Relaxed structures from a DFT study of Zr on Pt's site at the coherent twin boundary on (111) in Pt (Fm-3m)

They can include metastable forms and reference structures, such as a clean host or a free molecule. Learned potentials proposed many of the starting structures, and made any amorphous part.

A guest at one site (Pt191Zr), relaxed in r2SCAN:
192
Lattice="8.3613 -4.8274 0 0 9.6548 0 0 0 36.4897" pbc="T T T"
Pt 5.574 -3.218 2.226
Pt 1.399 -0.806 2.233
Pt 4.175 -0.806 2.233
Pt 6.953 -0.796 2.215
Pt 0.001 1.614 2.233
Pt 2.787 1.609 2.246
Pt 5.573 1.614 2.233
Pt 1.39 4.019 2.233
Pt 4.185 4.019 2.233
Pt 6.982 4.031 2.215
Pt 0 6.437 2.226
Pt 2.787 6.42 2.215
Pt 6.97 -4.02 4.503
Pt 5.571 -1.609 4.503
Pt 8.346 -1.601 4.488
Pt 1.394 0.805 4.522
Pt 4.18 0.805 4.522
Pt 6.966 0.807 4.503
Pt 2.787 3.218 4.522
Pt 5.589 3.227 4.488
Pt 1.392 5.629 4.503
Pt 4.182 5.629 4.503
Pt 0.003 8.046 4.503
Pt 2.787 8.029 4.488
Pt 4.182 -2.406 6.777
Pt 6.973 -2.419 6.777
Pt 2.787 0.005 6.802
Pt 5.583 -0.005 6.783
Pt 1.398 2.411 6.802
Pt 4.177 2.411 6.802
Pt 6.962 2.409 6.777
Pt 0.007 4.825 6.777
Pt 2.787 4.838 6.783
Pt 5.567 4.825 6.777
Pt 8.352 4.822 6.783
Pt 1.392 7.248 6.777
Pt 5.574 -3.218 9.085
Pt 8.36 -3.217 9.085
Pt 4.18 -0.806 9.085
Pt 6.969 -0.805 9.085
Zr 2.787 1.609 9.085
Pt 5.575 1.61 9.085
Pt 1.392 4.023 9.085
Pt 4.182 4.023 9.085
Pt 6.967 4.022 9.085
Pt 0 6.437 9.085
Pt 2.787 6.438 9.085
Pt 1.394 8.849 9.085
Pt 4.182 -2.406 11.394
Pt 6.973 -2.419 11.394
Pt 2.787 0.005 11.368
Pt 5.583 -0.005 11.388
Pt 1.398 2.411 11.368
Pt 4.177 2.411 11.368
Pt 6.962 2.409 11.394
Pt 0.007 4.825 11.394
Pt 2.787 4.838 11.388
Pt 5.567 4.825 11.394
Pt 8.352 4.822 11.388
Pt 1.392 7.248 11.394
Pt 1.394 0.805 13.649
Pt 4.18 0.805 13.649
Pt 2.787 3.218 13.649
Pt 6.97 -4.02 13.668
Pt 5.571 -1.609 13.668
Pt 8.346 -1.601 13.682
Pt 6.966 0.807 13.668
Pt 5.589 3.227 13.682
Pt 1.392 5.629 13.668
Pt 4.182 5.629 13.668
Pt 0.003 8.046 13.668
Pt 2.787 8.029 13.682
Pt 5.574 -3.218 15.945
Pt 1.399 -0.806 15.938
Pt 4.175 -0.806 15.938
Pt 0.001 1.614 15.938
Pt 2.787 1.609 15.925
Pt 5.573 1.614 15.938
Pt 1.39 4.019 15.938
Pt 4.185 4.019 15.938
Pt 0 6.437 15.945
Pt 6.953 -0.796 15.955
Pt 6.982 4.031 15.955
Pt 2.787 6.42 15.955
Pt 4.181 -2.413 18.219
Pt 6.968 -2.414 18.219
Pt 0.003 0.001 18.216
Pt 2.787 0.001 18.21
Pt 5.572 0.001 18.216
Pt 1.394 2.413 18.21
Pt 4.18 2.413 18.21
Pt 6.968 2.413 18.219
Pt 0.001 4.827 18.219
Pt 2.787 4.825 18.216
Pt 5.574 4.827 18.219
Pt 1.393 7.242 18.219
Pt 6.967 -4.023 20.492
Pt 2.787 -1.608 20.49
Pt 5.575 -1.609 20.492
Pt 1.393 0.804 20.483
Pt 4.181 0.804 20.483
Pt 6.968 0.804 20.492
Pt 0.001 3.218 20.49
Pt 2.787 3.219 20.483
Pt 5.574 3.218 20.49
Pt 1.394 5.633 20.492
Pt 4.181 5.633 20.492
Pt -0.001 8.045 20.492
Pt 5.574 -3.218 22.765
Pt 1.393 -0.803 22.761
Pt 4.181 -0.803 22.761
Pt 6.969 -0.805 22.764
Pt 0.001 1.608 22.761
Pt 2.787 1.609 22.755
Pt 5.573 1.608 22.761
Pt 1.395 4.022 22.761
Pt 4.18 4.022 22.761
Pt 6.967 4.022 22.764
Pt 0 6.437 22.765
Pt 2.787 6.438 22.764
Pt 4.181 -2.413 25.032
Pt 6.968 -2.414 25.032
Pt 0 0 25.031
Pt 2.787 0.001 25.029
Pt 5.574 0 25.031
Pt 1.394 2.413 25.029
Pt 4.18 2.413 25.029
Pt 6.967 2.413 25.032
Pt 0.001 4.827 25.032
Pt 2.787 4.827 25.031
Pt 5.573 4.827 25.032
Pt 1.393 7.242 25.032
Pt 6.968 -4.022 27.33
Pt 2.787 -1.61 27.33
Pt 5.574 -1.609 27.33
Pt 1.394 0.805 27.33
Pt 4.181 0.805 27.33
Pt 6.967 0.805 27.33
Pt -0.001 3.219 27.33
Pt 2.787 3.218 27.33
Pt 5.575 3.219 27.33
Pt 1.393 5.631 27.33
Pt 4.181 5.631 27.33
Pt 0.001 8.046 27.33
Pt 4.181 -2.413 29.629
Pt 6.968 -2.414 29.629
Pt 0 0 29.63
Pt 2.787 0.001 29.631
Pt 5.574 0 29.63
Pt 1.394 2.413 29.631
Pt 4.18 2.413 29.631
Pt 6.967 2.413 29.629
Pt 0.001 4.827 29.629
Pt 2.787 4.827 29.63
Pt 5.573 4.827 29.629
Pt 1.393 7.242 29.629
Pt 5.574 -3.218 31.895
Pt 1.393 -0.803 31.9
Pt 4.181 -0.803 31.9
Pt 6.969 -0.805 31.897
Pt 0.001 1.608 31.9
Pt 2.787 1.609 31.905
Pt 5.573 1.608 31.9
Pt 1.395 4.022 31.9
Pt 4.18 4.022 31.9
Pt 6.967 4.022 31.897
Pt 0 6.437 31.895
Pt 2.787 6.438 31.897
Pt 6.967 -4.023 34.168
Pt 2.787 -1.608 34.171
Pt 5.575 -1.609 34.168
Pt 1.393 0.804 34.177
Pt 4.181 0.804 34.177
Pt 6.968 0.804 34.168
Pt 0.001 3.218 34.171
Pt 2.787 3.219 34.177
Pt 5.574 3.218 34.171
Pt 1.394 5.633 34.168
Pt 4.181 5.633 34.168
Pt -0.001 8.045 34.168
Pt 4.181 -2.413 36.441
Pt 6.968 -2.414 36.441
Pt 0.003 0.001 36.444
Pt 5.572 0.001 36.444
Pt 6.968 2.413 36.441
Pt 0.001 4.827 36.441
Pt 2.787 4.825 36.444
Pt 5.574 4.827 36.441
Pt 1.393 7.242 36.441
Pt 2.787 0.001 36.451
Pt 1.394 2.413 36.451
Pt 4.18 2.413 36.451

A guest at one site (Pt191Zr), relaxed in r2SCAN:
192
Lattice="8.3613 -4.8274 0 0 9.6548 0 0 0 36.4897" pbc="T T T"
Pt 5.561 -3.21 2.216
Pt 4.18 -0.803 2.227
Pt 6.966 -0.806 2.227
Pt 2.801 1.617 2.216
Pt 5.576 1.609 2.227
Pt 1.395 4.021 2.227
Pt 4.181 4.025 2.227
Pt 0 6.421 2.216
Pt 2.785 6.436 2.227
Pt 1.393 -0.805 2.251
Pt 0 1.609 2.251
Pt 6.968 4.023 2.251
Pt 6.976 -4.028 4.533
Pt 2.801 -1.617 4.508
Pt 5.588 -1.615 4.506
Pt 1.385 0.8 4.533
Pt 4.169 0.795 4.506
Pt 6.965 0.819 4.506
Pt 0 3.234 4.508
Pt 2.773 3.213 4.506
Pt 5.56 3.21 4.508
Pt 1.396 5.647 4.506
Pt 4.192 5.623 4.506
Pt 0 8.055 4.533
Pt 4.188 -2.418 6.776
Pt 6.975 -2.418 6.788
Zr 0 0 6.841
Pt 2.78 -0.004 6.788
Pt 5.574 0 6.768
Pt 1.386 2.409 6.788
Pt 4.174 2.41 6.776
Pt 6.968 2.422 6.788
Pt 0 4.836 6.776
Pt 2.787 4.827 6.768
Pt 5.582 4.823 6.788
Pt 1.393 7.25 6.788
Pt 5.573 -3.218 9.093
Pt 1.421 -0.82 9.098
Pt 4.19 -0.805 9.079
Pt 6.963 -0.796 9.079
Pt 0 1.641 9.098
Pt 2.788 1.61 9.093
Pt 5.569 1.601 9.079
Pt 1.398 4.031 9.079
Pt 4.171 4.022 9.079
Pt 6.94 4.007 9.098
Pt 0 6.436 9.093
Pt 2.792 6.428 9.079
Pt 4.169 -2.407 11.388
Pt 6.958 -2.416 11.4
Pt 0 0 11.392
Pt 2.79 0.01 11.4
Pt 5.574 0 11.391
Pt 1.404 2.411 11.4
Pt 4.192 2.42 11.388
Pt 6.975 2.406 11.4
Pt 0 4.814 11.388
Pt 2.787 4.827 11.391
Pt 5.572 4.837 11.4
Pt 1.386 7.234 11.4
Pt 6.966 -4.022 13.668
Pt 2.783 -1.607 13.663
Pt 5.567 -1.607 13.669
Pt 1.395 0.805 13.668
Pt 4.186 0.81 13.669
Pt 6.97 0.797 13.669
Pt 0 3.214 13.663
Pt 2.795 3.22 13.669
Pt 5.578 3.221 13.663
Pt 1.392 5.625 13.669
Pt 4.175 5.637 13.669
Pt 0 8.044 13.668
Pt 5.573 -3.217 15.941
Pt 1.393 -0.804 15.938
Pt 4.179 -0.803 15.94
Pt 6.968 -0.807 15.94
Pt 0 1.609 15.938
Pt 2.789 1.61 15.941
Pt 5.576 1.61 15.94
Pt 1.394 4.021 15.94
Pt 4.182 4.024 15.94
Pt 6.968 4.023 15.938
Pt 0 6.435 15.941
Pt 2.785 6.437 15.94
Pt 4.181 -2.414 18.214
Pt 6.968 -2.413 18.213
Pt 0 0 18.213
Pt 2.787 0 18.213
Pt 5.574 0 18.214
Pt 1.393 2.414 18.213
Pt 4.18 2.414 18.214
Pt 6.967 2.414 18.213
Pt 0 4.828 18.214
Pt 2.787 4.827 18.214
Pt 5.574 4.827 18.213
Pt 1.394 7.241 18.213
Pt 6.968 -4.023 20.487
Pt 2.787 -1.609 20.487
Pt 5.575 -1.609 20.488
Pt 1.393 0.804 20.487
Pt 4.18 0.804 20.488
Pt 6.968 0.805 20.488
Pt 0 3.218 20.487
Pt 2.787 3.218 20.488
Pt 5.574 3.218 20.487
Pt 1.394 5.632 20.488
Pt 4.181 5.632 20.488
Pt 0 8.046 20.487
Pt 5.574 -3.218 22.759
Pt 1.393 -0.804 22.76
Pt 4.18 -0.805 22.759
Pt 6.968 -0.805 22.759
Pt 0 1.609 22.76
Pt 2.787 1.609 22.759
Pt 5.574 1.609 22.759
Pt 1.393 4.023 22.759
Pt 4.181 4.023 22.759
Pt 6.968 4.023 22.76
Pt 0 6.437 22.759
Pt 2.787 6.437 22.759
Pt 4.18 -2.414 25.028
Pt 6.968 -2.414 25.029
Pt 0 0 25.031
Pt 2.786 0 25.029
Pt 5.574 0 25.027
Pt 1.393 2.413 25.029
Pt 4.181 2.414 25.028
Pt 6.968 2.414 25.029
Pt 0 4.827 25.028
Pt 2.787 4.827 25.027
Pt 5.575 4.827 25.029
Pt 1.393 7.242 25.029
Pt 6.967 -4.023 27.331
Pt 2.787 -1.609 27.328
Pt 5.574 -1.609 27.326
Pt 1.394 0.805 27.331
Pt 4.181 0.805 27.326
Pt 6.968 0.804 27.326
Pt 0 3.218 27.328
Pt 2.787 3.218 27.326
Pt 5.574 3.218 27.328
Pt 1.394 5.632 27.326
Pt 4.18 5.632 27.326
Pt 0 8.045 27.331
Pt 4.182 -2.415 29.625
Pt 6.969 -2.414 29.628
Pt 0 0 29.634
Pt 2.786 -0.001 29.628
Pt 5.574 0 29.623
Pt 1.392 2.414 29.628
Pt 4.179 2.413 29.625
Pt 6.967 2.415 29.628
Pt 0 4.829 29.625
Pt 2.787 4.827 29.623
Pt 5.575 4.826 29.628
Pt 1.394 7.242 29.628
Pt 5.575 -3.219 31.896
Pt 1.394 -0.805 31.903
Pt 4.181 -0.805 31.893
Pt 6.968 -0.804 31.893
Pt 0 1.61 31.903
Pt 2.786 1.609 31.896
Pt 5.573 1.609 31.893
Pt 1.393 4.024 31.893
Pt 4.18 4.022 31.893
Pt 6.967 4.022 31.903
Pt 0 6.438 31.896
Pt 2.788 6.436 31.893
Pt 6.969 -4.023 34.176
Pt 2.786 -1.608 34.168
Pt 5.575 -1.609 34.164
Pt 1.392 0.804 34.176
Pt 4.18 0.803 34.164
Pt 6.967 0.806 34.164
Pt 0 3.217 34.168
Pt 2.786 3.218 34.164
Pt 5.575 3.219 34.168
Pt 1.394 5.633 34.164
Pt 4.181 5.631 34.164
Pt 0 8.047 34.176
Pt 4.169 -2.407 36.429
Pt 6.965 -2.418 36.447
Pt 2.785 0.004 36.447
Pt 5.574 0 36.439
Pt 1.396 2.41 36.447
Pt 4.192 2.421 36.429
Pt 6.972 2.413 36.447
Pt 0 4.814 36.429
Pt 2.787 4.827 36.439
Pt 5.576 4.832 36.447
Pt 1.389 7.241 36.447
Pt 0 0 36.463

A guest at one site (Pt191Zr), relaxed in r2SCAN:
192
Lattice="8.3613 -4.8274 0 0 9.6548 0 0 0 36.4897" pbc="T T T"
Pt 1.394 -0.801 2.243
Pt 4.193 -0.812 2.233
Pt 6.977 -0.807 2.234
Pt 0.003 1.607 2.243
Pt 2.784 1.607 2.243
Pt 5.567 1.602 2.234
Pt 8.359 1.619 2.234
Pt 1.394 4.037 2.233
Pt 4.171 4.02 2.234
Pt 6.956 4.016 2.233
Pt 2.789 6.446 2.234
Pt 5.581 6.43 2.234
Pt 6.975 -4.023 4.513
Pt 2.784 -1.602 4.513
Pt 5.574 -1.609 4.513
Zr 1.394 0.805 4.522
Pt 4.173 0.804 4.513
Pt 6.968 0.805 4.512
Pt 0.004 3.212 4.513
Pt 2.783 3.212 4.513
Pt 5.574 3.218 4.513
Pt 1.394 5.632 4.513
Pt 4.181 5.632 4.512
Pt 0.003 8.052 4.513
Pt 6.956 -2.407 6.79
Pt 0.002 0.001 6.786
Pt 2.785 0.001 6.786
Pt 5.568 0.007 6.788
Pt 8.359 -0.009 6.788
Pt 1.394 2.411 6.786
Pt 4.193 2.421 6.79
Pt 6.976 2.416 6.788
Pt 2.79 4.819 6.788
Pt 5.58 4.834 6.788
Pt 1.394 7.227 6.79
Pt 4.172 7.243 6.788
Pt 1.394 -0.802 9.081
Pt 4.219 -0.827 9.114
Pt 6.986 -0.806 9.097
Pt 0.002 1.608 9.081
Pt 2.785 1.608 9.081
Pt 5.564 1.594 9.097
Pt 8.353 1.626 9.097
Pt 4.162 4.021 9.097
Pt 6.929 4.001 9.114
Pt 1.394 4.067 9.114
Pt 5.585 6.421 9.097
Pt 2.795 6.453 9.097
Pt 6.971 -2.416 11.394
Pt -0.001 0 11.385
Pt 2.788 0 11.385
Pt 5.578 0 11.406
Pt 8.36 0.003 11.406
Pt 1.394 2.415 11.385
Pt 4.177 2.412 11.394
Pt 6.966 2.411 11.406
Pt 2.789 4.831 11.406
Pt 5.571 4.827 11.406
Pt 1.394 7.245 11.394
Pt 4.183 7.238 11.406
Pt 6.97 -4.023 13.665
Pt 2.787 -1.607 13.665
Pt 5.576 -1.61 13.671
Pt 1.394 0.805 13.656
Pt 4.179 0.804 13.665
Pt 6.968 0.805 13.672
Pt 0.002 3.217 13.665
Pt 2.785 3.217 13.665
Pt 5.572 3.217 13.671
Pt 1.394 5.634 13.671
Pt 4.181 5.632 13.672
Pt 0 8.048 13.665
Pt 5.575 -3.218 15.94
Pt 1.394 -0.804 15.935
Pt 4.18 -0.804 15.938
Pt 6.968 -0.805 15.94
Pt 0.001 1.609 15.935
Pt 2.787 1.609 15.935
Pt 5.574 1.609 15.94
Pt 1.394 4.022 15.938
Pt 4.181 4.023 15.94
Pt 6.969 4.023 15.938
Pt 0 6.437 15.94
Pt 2.787 6.437 15.94
Pt 4.181 -2.414 18.212
Pt 6.968 -2.414 18.212
Pt 0 0 18.21
Pt 2.787 0 18.21
Pt 5.574 0 18.212
Pt 1.394 2.413 18.21
Pt 4.18 2.413 18.212
Pt 6.968 2.414 18.212
Pt 0 4.827 18.212
Pt 2.787 4.827 18.212
Pt 5.574 4.827 18.212
Pt 1.394 7.242 18.212
Pt 6.968 -4.023 20.486
Pt 2.787 -1.609 20.486
Pt 5.575 -1.609 20.486
Pt 1.394 0.805 20.485
Pt 4.18 0.804 20.486
Pt 6.968 0.805 20.486
Pt 0 3.218 20.486
Pt 2.787 3.218 20.486
Pt 5.574 3.218 20.486
Pt 1.394 5.633 20.486
Pt 4.181 5.632 20.486
Pt 0 8.046 20.486
Pt 5.575 -3.218 22.758
Pt 1.394 -0.804 22.758
Pt 4.181 -0.805 22.758
Pt 6.968 -0.805 22.758
Pt 0 1.609 22.758
Pt 2.787 1.609 22.758
Pt 5.574 1.609 22.758
Pt 1.394 4.023 22.758
Pt 4.18 4.023 22.758
Pt 6.968 4.023 22.758
Pt 0 6.437 22.758
Pt 2.787 6.437 22.758
Pt 4.18 -2.413 25.026
Pt 6.968 -2.414 25.027
Pt 0.001 0 25.028
Pt 2.787 0 25.028
Pt 5.574 0 25.026
Pt 1.394 2.413 25.028
Pt 4.18 2.413 25.027
Pt 6.968 2.414 25.026
Pt 0 4.827 25.026
Pt 2.787 4.827 25.026
Pt 5.575 4.827 25.026
Pt 1.394 7.242 25.027
Pt 6.968 -4.023 27.327
Pt 2.787 -1.609 27.327
Pt 5.575 -1.609 27.324
Pt 1.394 0.805 27.331
Pt 4.18 0.804 27.327
Pt 6.968 0.805 27.322
Pt 0.001 3.218 27.327
Pt 2.787 3.218 27.327
Pt 5.574 3.218 27.324
Pt 1.394 5.633 27.324
Pt 4.181 5.632 27.322
Pt 0 8.046 27.327
Pt 4.181 -2.414 29.622
Pt 6.968 -2.414 29.624
Pt -0.001 0 29.63
Pt 2.788 0 29.63
Pt 5.575 0 29.622
Pt 1.394 2.414 29.63
Pt 4.18 2.414 29.624
Pt 6.967 2.414 29.622
Pt 0 4.828 29.622
Pt 2.787 4.828 29.622
Pt 5.574 4.827 29.622
Pt 1.394 7.241 29.624
Pt 5.574 -3.219 31.89
Pt 1.394 -0.804 31.898
Pt 4.178 -0.803 31.893
Pt 6.968 -0.804 31.89
Pt 0.001 1.609 31.898
Pt 2.786 1.609 31.898
Pt 5.574 1.609 31.89
Pt 1.394 4.02 31.893
Pt 4.18 4.023 31.89
Pt 6.97 4.024 31.893
Pt -0.001 6.437 31.89
Pt 2.788 6.437 31.89
Pt 6.969 -4.018 34.169
Pt 5.561 -1.601 34.152
Pt 8.358 -1.613 34.169
Pt 1.394 0.805 34.181
Pt 4.179 0.809 34.169
Pt 6.968 0.805 34.164
Pt 2.791 3.215 34.169
Pt 5.587 3.226 34.152
Pt 1.394 5.617 34.152
Pt 4.181 5.632 34.164
Pt 0.005 8.044 34.169
Pt 2.782 8.044 34.169
Pt 6.95 -2.404 36.426
Pt 5.573 0.003 36.441
Pt 8.359 -0.003 36.441
Pt 4.198 2.424 36.426
Pt 6.971 2.413 36.441
Pt 2.789 4.825 36.441
Pt 5.576 4.831 36.441
Pt 1.394 7.221 36.426
Pt 4.177 7.241 36.441
Pt -0.001 0 36.457
Pt 2.788 0 36.457
Pt 1.394 2.414 36.457

A guest at one site (Pt191Zr), relaxed in r2SCAN:
192
Lattice="8.3613 -4.8274 0 0 9.6548 0 0 0 36.4897" pbc="T T T"
Pt 5.574 -3.218 2.24
Pt 1.398 -0.799 2.239
Pt 4.177 -0.799 2.239
Pt 6.967 -0.804 2.239
Pt 0.007 1.61 2.239
Zr 2.787 1.609 2.236
Pt 5.567 1.61 2.239
Pt 1.396 4.017 2.239
Pt 4.178 4.017 2.239
Pt 6.969 4.023 2.239
Pt 0 6.437 2.24
Pt 2.787 6.436 2.239
Pt 6.976 -4.016 4.518
Pt 5.564 -1.606 4.518
Pt 8.348 -1.602 4.519
Pt 1.397 0.807 4.508
Pt 4.177 0.807 4.508
Pt 6.96 0.812 4.518
Pt 2.787 3.214 4.508
Pt 5.587 3.226 4.519
Pt 1.391 5.621 4.518
Pt 4.183 5.621 4.518
Pt 0.01 8.049 4.518
Pt 2.787 8.031 4.519
Pt 4.182 -2.413 6.795
Pt 6.968 -2.415 6.795
Pt 2.787 -0.002 6.781
Pt 5.589 -0.009 6.811
Pt 1.392 2.415 6.781
Pt 4.182 2.415 6.781
Pt 6.968 2.412 6.795
Pt 0.002 4.828 6.795
Pt 2.787 4.845 6.811
Pt 5.573 4.828 6.795
Pt 8.346 4.819 6.811
Pt 1.392 7.242 6.795
Pt 5.574 -3.218 9.097
Pt 1.386 -0.799 9.094
Pt 4.188 -0.799 9.094
Pt 6.988 -0.816 9.111
Pt 0.001 1.6 9.094
Pt 2.787 1.609 9.079
Pt 5.573 1.6 9.094
Pt 1.402 4.027 9.094
Pt 4.172 4.027 9.094
Pt 6.948 4.011 9.111
Pt 0 6.437 9.097
Pt 2.787 6.46 9.111
Pt 4.183 -2.41 11.399
Pt 6.97 -2.417 11.399
Pt 2.787 0.001 11.388
Pt 5.576 -0.001 11.397
Pt 1.395 2.413 11.388
Pt 4.18 2.413 11.388
Pt 6.966 2.41 11.399
Pt 0.004 4.827 11.399
Pt 2.787 4.829 11.397
Pt 5.57 4.827 11.399
Pt 8.36 4.826 11.397
Pt 1.392 7.244 11.399
Pt 6.968 -4.022 13.666
Pt 2.787 -1.608 13.665
Pt 5.574 -1.609 13.666
Pt 1.395 0.805 13.661
Pt 4.18 0.805 13.661
Pt 6.967 0.805 13.666
Pt 0.001 3.218 13.665
Pt 2.787 3.217 13.661
Pt 5.573 3.218 13.665
Pt 1.393 5.631 13.666
Pt 4.181 5.631 13.666
Pt 0.001 8.046 13.666
Pt 5.574 -3.218 15.937
Pt 1.394 -0.804 15.936
Pt 4.18 -0.804 15.936
Pt 6.967 -0.804 15.936
Pt 0.001 1.609 15.936
Pt 2.787 1.609 15.934
Pt 5.574 1.609 15.936
Pt 1.394 4.022 15.936
Pt 4.18 4.022 15.936
Pt 6.968 4.023 15.936
Pt 0 6.437 15.937
Pt 2.787 6.436 15.936
Pt 4.181 -2.414 18.21
Pt 6.968 -2.414 18.21
Pt 0 0 18.21
Pt 2.787 0 18.209
Pt 5.574 0 18.21
Pt 1.394 2.414 18.209
Pt 4.18 2.414 18.209
Pt 6.968 2.414 18.21
Pt 0 4.827 18.21
Pt 2.787 4.827 18.21
Pt 5.574 4.827 18.21
Pt 1.394 7.241 18.21
Pt 6.968 -4.023 20.483
Pt 2.787 -1.608 20.484
Pt 5.575 -1.609 20.483
Pt 1.394 0.805 20.484
Pt 4.18 0.805 20.484
Pt 6.968 0.804 20.483
Pt 0.001 3.218 20.484
Pt 2.787 3.218 20.484
Pt 5.574 3.218 20.484
Pt 1.394 5.632 20.483
Pt 4.18 5.632 20.483
Pt 0 8.046 20.483
Pt 5.574 -3.218 22.755
Pt 1.394 -0.804 22.756
Pt 4.18 -0.804 22.756
Pt 6.967 -0.804 22.755
Pt 0 1.609 22.756
Pt 2.787 1.609 22.758
Pt 5.574 1.609 22.756
Pt 1.394 4.022 22.756
Pt 4.181 4.022 22.756
Pt 6.968 4.023 22.755
Pt 0 6.437 22.755
Pt 2.787 6.436 22.755
Pt 4.18 -2.414 25.023
Pt 6.968 -2.413 25.023
Pt 0.002 0.001 25.025
Pt 2.787 0.001 25.028
Pt 5.573 0.001 25.025
Pt 1.394 2.413 25.028
Pt 4.18 2.413 25.028
Pt 6.968 2.414 25.023
Pt 0 4.827 25.023
Pt 2.787 4.826 25.025
Pt 5.575 4.827 25.023
Pt 1.394 7.241 25.023
Pt 6.967 -4.023 27.321
Pt 2.787 -1.609 27.322
Pt 5.575 -1.61 27.321
Pt 1.393 0.804 27.33
Pt 4.182 0.804 27.33
Pt 6.968 0.804 27.321
Pt 0 3.218 27.322
Pt 2.787 3.219 27.33
Pt 5.574 3.218 27.322
Pt 1.393 5.633 27.321
Pt 4.181 5.633 27.321
Pt 0 8.045 27.321
Pt 4.181 -2.413 29.619
Pt 6.968 -2.414 29.619
Pt 0.002 0.001 29.622
Pt 2.787 0.001 29.627
Pt 5.572 0.001 29.622
Pt 1.394 2.413 29.627
Pt 4.18 2.413 29.627
Pt 6.968 2.413 29.619
Pt 0.001 4.828 29.619
Pt 2.787 4.825 29.622
Pt 5.573 4.828 29.619
Pt 1.393 7.242 29.619
Pt 5.574 -3.218 31.89
Pt 1.399 -0.806 31.894
Pt 4.175 -0.806 31.894
Pt 6.954 -0.797 31.878
Pt 0.001 1.614 31.894
Pt 2.787 1.609 31.906
Pt 5.573 1.614 31.894
Pt 1.39 4.019 31.894
Pt 4.184 4.019 31.894
Pt 6.982 4.031 31.878
Pt 0 6.437 31.89
Pt 2.787 6.421 31.878
Pt 8.343 -1.599 34.15
Pt 5.592 3.229 34.15
Pt 2.787 8.025 34.15
Pt 6.969 -4.019 34.166
Pt 5.571 -1.61 34.166
Pt 1.393 0.804 34.18
Pt 4.182 0.804 34.18
Pt 6.966 0.808 34.166
Pt 2.787 3.219 34.18
Pt 1.391 5.629 34.166
Pt 4.183 5.629 34.166
Pt 0.004 8.045 34.166
Pt 4.183 -2.405 36.449
Pt 6.974 -2.42 36.449
Pt 5.586 -0.007 36.447
Pt 6.961 2.407 36.449
Pt 0.009 4.825 36.449
Pt 2.787 4.841 36.447
Pt 5.565 4.825 36.449
Pt 8.349 4.82 36.447
Pt 1.391 7.25 36.449
Pt 2.787 0.003 36.455
Pt 1.396 2.412 36.455
Pt 4.178 2.412 36.455
